Relaxed structures from a DFT study of tBuNHNH2 adsorbed on bare Cu(111)

They can include metastable forms and reference structures, such as a clean host or a free molecule. Learned potentials proposed many of the starting structures, and made any amorphous part.

The free adsorbate (C4H12N2), relaxed in r2SCAN+rVV10:
18
C4H12N2
C -0.409 -1.449 0.074
C -0.235 0.065 0.022
C -1.596 0.744 -0.088
C 0.485 0.558 1.283
N 0.483 0.416 -1.223
N 1.824 -0.036 -1.351
H -0.91 -1.803 -0.827
H 0.555 -1.956 0.155
H -1.005 -1.734 0.942
H -2.123 0.394 -0.976
H -2.205 0.534 0.792
H -1.482 1.829 -0.163
H 1.47 0.098 1.398
H 0.613 1.643 1.255
H -0.086 0.307 2.179
H 0.511 1.426 -1.307
H 2.308 -0.058 -0.455
H 1.801 -0.981 -1.71

A slab (C4Cu64H12N2), relaxed in rev-vdW-DF2 with the first 32 atoms held:
82
Lattice="10.204 0 0 -5.102 8.8369 0 0 0 27.3591" pbc="T T F"
Cu 0 1.473 5.066
Cu 2.551 1.473 5.066
Cu 5.102 1.473 5.066
Cu 7.653 1.473 5.066
Cu -1.276 3.682 5.066
Cu 1.276 3.682 5.066
Cu 3.826 3.682 5.066
Cu 6.378 3.682 5.066
Cu -2.551 5.891 5.066
Cu 0 5.891 5.066
Cu 2.551 5.891 5.066
Cu 5.102 5.891 5.066
Cu -3.826 8.1 5.066
Cu -1.276 8.1 5.066
Cu 1.276 8.1 5.066
Cu 3.826 8.1 5.066
Cu 1.276 0.737 7.15
Cu 3.826 0.737 7.15
Cu 6.378 0.737 7.15
Cu 8.928 0.737 7.15
Cu 0 2.946 7.15
Cu 2.551 2.946 7.15
Cu 5.102 2.946 7.15
Cu 7.653 2.946 7.15
Cu -1.276 5.155 7.15
Cu 1.276 5.155 7.15
Cu 3.826 5.155 7.15
Cu 6.378 5.155 7.15
Cu -2.551 7.364 7.15
Cu 0 7.364 7.15
Cu 2.552 7.364 7.15
Cu 5.102 7.364 7.15
Cu 2.517 0.022 9.204
Cu 5.086 0.012 9.241
Cu 10.152 0.013 9.243
Cu 1.245 2.227 9.209
Cu 3.79 2.226 9.208
Cu 6.339 2.234 9.194
Cu 8.906 2.234 9.198
Cu -0.03 4.438 9.213
Cu 2.518 4.426 9.193
Cu 5.067 4.437 9.209
Cu 7.619 4.44 9.22
Cu -1.31 6.648 9.212
Cu 6.346 6.649 9.213
Cu 1.239 6.668 9.234
Cu 3.794 6.664 9.228
Cu 7.618 0.007 9.264
Cu 7.616 1.569 11.207
Cu 2.505 5.861 11.207
Cu -0.031 1.522 11.267
Cu 2.512 1.498 11.276
Cu 5.058 1.523 11.252
Cu -1.313 3.719 11.289
Cu 1.236 3.7 11.282
Cu 3.787 3.703 11.284
Cu 6.332 3.717 11.291
Cu -2.592 5.917 11.287
Cu -0.054 5.902 11.266
Cu 5.076 5.898 11.258
Cu -3.846 8.126 11.275
Cu -1.335 8.124 11.265
Cu 1.198 8.108 11.393
Cu 3.82 8.14 11.364
H 7.015 0.577 13.423
N 3.261 7.956 13.409
H 3.282 6.936 13.532
N 1.88 8.385 13.509
H -0.768 8.34 13.842
H 0.467 6.144 13.974
H 3.854 8.384 14.135
H 5.014 0.976 14.579
C -0.192 8.722 14.7
C 1.171 8.035 14.79
H 1.96 5.988 14.94
C 0.997 6.519 14.865
H -0.768 8.532 15.618
H 0.41 6.257 15.757
H 7.209 0.815 15.926
C 1.949 8.564 16.002
H 2.926 8.071 16.116
H 1.382 8.37 16.924

A slab (C4Cu64H12N2), relaxed in vdW-DF2 with the first 32 atoms held:
82
Lattice="10.6168 0 0 -5.3084 9.1944 0 0 0 28.4661" pbc="T T F"
Cu 0 1.533 5.271
Cu 2.655 1.533 5.271
Cu 5.308 1.533 5.271
Cu 7.963 1.533 5.271
Cu -1.327 3.831 5.271
Cu 1.327 3.831 5.271
Cu 3.981 3.831 5.271
Cu 6.636 3.831 5.271
Cu -2.655 6.13 5.271
Cu 0 6.13 5.271
Cu 2.655 6.13 5.271
Cu 5.308 6.13 5.271
Cu -3.981 8.428 5.271
Cu -1.327 8.428 5.271
Cu 1.327 8.428 5.271
Cu 3.981 8.428 5.271
Cu 1.327 0.766 7.439
Cu 3.981 0.766 7.439
Cu 6.636 0.766 7.439
Cu 9.289 0.766 7.439
Cu 0 3.065 7.439
Cu 2.655 3.065 7.439
Cu 5.308 3.065 7.439
Cu 7.963 3.065 7.439
Cu -1.327 5.363 7.439
Cu 1.327 5.363 7.439
Cu 3.981 5.363 7.439
Cu 6.636 5.363 7.439
Cu -2.655 7.662 7.439
Cu 0 7.662 7.439
Cu 2.655 7.662 7.439
Cu 5.308 7.662 7.439
Cu 2.628 0.017 9.573
Cu 5.298 0.009 9.606
Cu 7.939 0.001 9.645
Cu 10.57 0.006 9.623
Cu -1.339 2.318 9.566
Cu 1.306 2.31 9.579
Cu 3.952 2.309 9.578
Cu 6.605 2.318 9.562
Cu -0.022 4.611 9.583
Cu 2.631 4.597 9.558
Cu 5.281 4.612 9.577
Cu 7.937 4.615 9.59
Cu -1.354 6.91 9.583
Cu 1.3 6.93 9.602
Cu 3.957 6.931 9.608
Cu 6.613 6.913 9.582
Cu 2.633 1.549 11.743
Cu -0.013 1.578 11.731
Cu 5.278 1.574 11.713
Cu 7.941 1.634 11.663
Cu 1.303 3.837 11.746
Cu 3.958 3.841 11.749
Cu -0.04 6.13 11.733
Cu 2.618 6.077 11.661
Cu 5.303 6.123 11.718
Cu -3.979 8.444 11.74
Cu -1.373 8.444 11.733
Cu -1.348 3.864 11.752
Cu 6.604 3.859 11.755
Cu -2.679 6.147 11.753
Cu 1.248 8.423 11.819
Cu 4.003 8.465 11.838
H 7.41 0.545 14.041
N 3.433 8.257 14.013
H 3.428 7.243 14.12
N 2.046 8.726 14.167
H -0.6 8.742 14.597
H 4.053 8.646 14.73
H 0.616 6.517 14.79
H 5.424 1.026 15.254
C -0.002 9.145 15.417
C 1.369 8.438 15.5
C 1.175 6.915 15.64
H 2.129 6.382 15.703
H -0.549 9.001 16.351
H 7.658 0.889 16.565
H 0.62 6.697 16.554
C 2.189 9.008 16.684
H 3.162 8.519 16.781
H 1.652 8.848 17.622

The free adsorbate (C4H12N2), relaxed in rev-vdW-DF2:
18
C4H12N2
C -0.317 1.442 -0.165
C -0.257 -0.078 0.054
C -0.111 -0.392 1.543
C -1.518 -0.738 -0.506
N 0.878 -0.703 -0.669
N 2.135 -0.106 -0.333
H 0.594 1.924 0.217
H -0.418 1.678 -1.237
H -1.177 1.883 0.359
H 0.831 0.02 1.928
H -0.945 0.044 2.112
H -0.105 -1.48 1.704
H -1.628 -0.534 -1.584
H -1.478 -1.827 -0.363
H -2.413 -0.349 0
H 0.695 -0.627 -1.677
H 2.855 -0.823 -0.422
H 2.379 0.668 -0.96

The free adsorbate (C4H12N2), relaxed in vdW-DF2:
18
C4H12N2
C -0.322 1.456 -0.165
C -0.261 -0.077 0.056
C -0.114 -0.396 1.558
C -1.534 -0.743 -0.508
N 0.885 -0.713 -0.679
N 2.171 -0.104 -0.337
H 0.579 1.94 0.215
H -0.422 1.691 -1.23
H -1.181 1.89 0.354
H 0.81 0.027 1.951
H -0.955 0.021 2.118
H -0.092 -1.476 1.714
H -1.641 -0.546 -1.579
H -1.5 -1.824 -0.36
H -2.422 -0.351 -0.007
H 0.714 -0.612 -1.681
H 2.874 -0.83 -0.435
H 2.411 0.647 -0.985
